Relaxed crystal structures

VO (Amm2), relaxed in r2SCAN+U+rVV10:
{"group": "Amm2", "cell": {"a": 15.577, "b": 3.084, "c": 4.949}, "sites": [["V", "4c", 0.0835, 0, 0], ["V", "4c", 0.2487, 0, 0.3039], ["V", "4c", 0.4161, 0, 0.3034], ["O", "2a", 0, 0, 0.3458], ["O", "2b", 0.5, 0, 0.6489], ["O", "4c", 0.1661, 0, 0.6519], ["O", "4c", 0.3323, 0, 0.958]]}

VO (Amm2), relaxed in r2SCAN+U+rVV10:
{"group": "Amm2", "cell": {"a": 26.303, "b": 3.046, "c": 4.966}, "sites": [["V", "4c", 0.0517, 0, 0], ["V", "4c", 0.1507, 0, 0.0005], ["V", "4c", 0.2495, 0, 0.326], ["V", "4c", 0.3489, 0, 0.3247], ["V", "4c", 0.4483, 0, 0.323], ["O", "2a", 0, 0, 0.6616], ["O", "2b", 0.5, 0, 0.9846], ["O", "4c", 0.1012, 0, 0.3458], ["O", "4c", 0.2001, 0, 0.6633], ["O", "4c", 0.2991, 0, 0.9809], ["O", "4c", 0.3987, 0, 0.6686]]}

V2O3 (C2/c), relaxed in r2SCAN+U+rVV10:
{"group": "I2/a", "cell": {"a": 7.236, "b": 5.058, "c": 5.535, "beta": 96.3}, "sites": [["V", "8f", 0.3455, 0.0032, 0.2973], ["O", "8f", 0.4029, 0.8493, 0.6445], ["O", "4e", 0.25, 0.3196, 0.5]]}

VO (P-6m2), relaxed in r2SCAN+U+rVV10:
{"group": "P-6m2", "cell": {"a": 2.972, "c": 20.826}, "sites": [["V", "2h", "1/3", "2/3", 0.0624], ["V", "2i", "2/3", "1/3", 0.1866], ["V", "2i", "2/3", "1/3", 0.3117], ["V", "2i", "2/3", "1/3", 0.4372], ["O", "1e", "2/3", "1/3", 0], ["O", "2g", 0, 0, 0.1245], ["O", "2h", "1/3", "2/3", 0.249], ["O", "2g", 0, 0, 0.3745], ["O", "1d", "1/3", "2/3", 0.5]]}

VO (Amm2), relaxed in r2SCAN+U+rVV10:
{"group": "Amm2", "cell": {"a": 20.827, "b": 2.928, "c": 5.222}, "sites": [["V", "4c", 0.0624, 0, 0], ["V", "4c", 0.1866, 0, 0.3367], ["V", "4c", 0.3117, 0, 0.3374], ["V", "4c", 0.4372, 0, 0.3374], ["O", "2a", 0, 0, 0.3275], ["O", "4c", 0.1245, 0, 0.6683], ["O", "4c", 0.249, 0, 1.0091], ["O", "4c", 0.3745, 0, 0.6657], ["O", "2b", 0.5, 0, 1.0091]]}
